Relaxed point defects in Mg3Bi2Cl12 (P312)

Each is one defect in a periodic cell, named by the atoms that it adds and removes. Nearby atoms may have rearranged, and its site needn't be the most stable one. Unless it was free, the lattice is the bulk crystal's, which may come from another functional.

Li in place of one Mg atom (Bi6Cl36LiMg8, charge +1), loosely relaxed in r2SCAN+rVV10:
51
Lattice="9.5727 5.5268 0 0 11.0536 0 0 0 11.9514" pbc="T T T"
Mg 3.151 1.865 0.003
Mg 0.012 3.677 0.001
Mg 6.467 7.349 0.026
Mg 3.123 9.26 0.009
Cl 5.212 9.045 1.285
Cl 5.49 5.558 1.372
Cl 2.072 7.507 1.389
Cl 8.484 7.452 1.396
Cl 2.251 11.061 1.429
Cl 8.695 11.057 1.41
Cl 5.192 13.097 1.397
Cl 2.001 3.491 1.486
Cl 8.481 14.634 1.568
Bi 6.338 11.037 3.143
Bi 9.525 16.392 3.142
Bi 3.154 5.573 3.233
Cl 7.419 9.101 4.375
Cl 7.375 5.44 4.527
Cl 4.334 7.481 4.536
Cl 1.09 9.066 4.537
Cl 4.122 11.059 4.528
Cl 4.418 3.687 4.56
Cl 1.049 5.639 4.623
Cl 7.472 12.869 4.594
Cl 1.473 2.349 5.028
Mg 3.274 9.207 5.953
Li 9.042 9.501 5.992
Mg 6.424 14.667 5.997
Cl 1.883 3.049 6.841
Cl 8.397 7.33 7.331
Cl 5.454 5.575 7.414
Cl 2.163 7.471 7.425
Cl 5.356 9.202 7.359
Cl 2.199 10.905 7.385
Cl 5.241 13.014 7.425
Cl 8.45 14.616 7.415
Cl 8.592 11.137 7.578
Bi 9.513 5.538 8.728
Bi 3.329 5.663 8.816
Bi 6.367 11.105 8.816
Cl 4.331 7.453 10.386
Cl 1.171 2.052 10.465
Cl 4.311 3.573 10.529
Cl 7.533 9.051 10.547
Cl 0.977 5.509 10.558
Cl 7.293 5.51 10.561
Cl 1.122 9.047 10.582
Cl 4.01 11.064 10.556
Cl 7.539 13.075 10.672
Mg 6.308 3.72 11.949
Mg 0.061 7.307 11.931
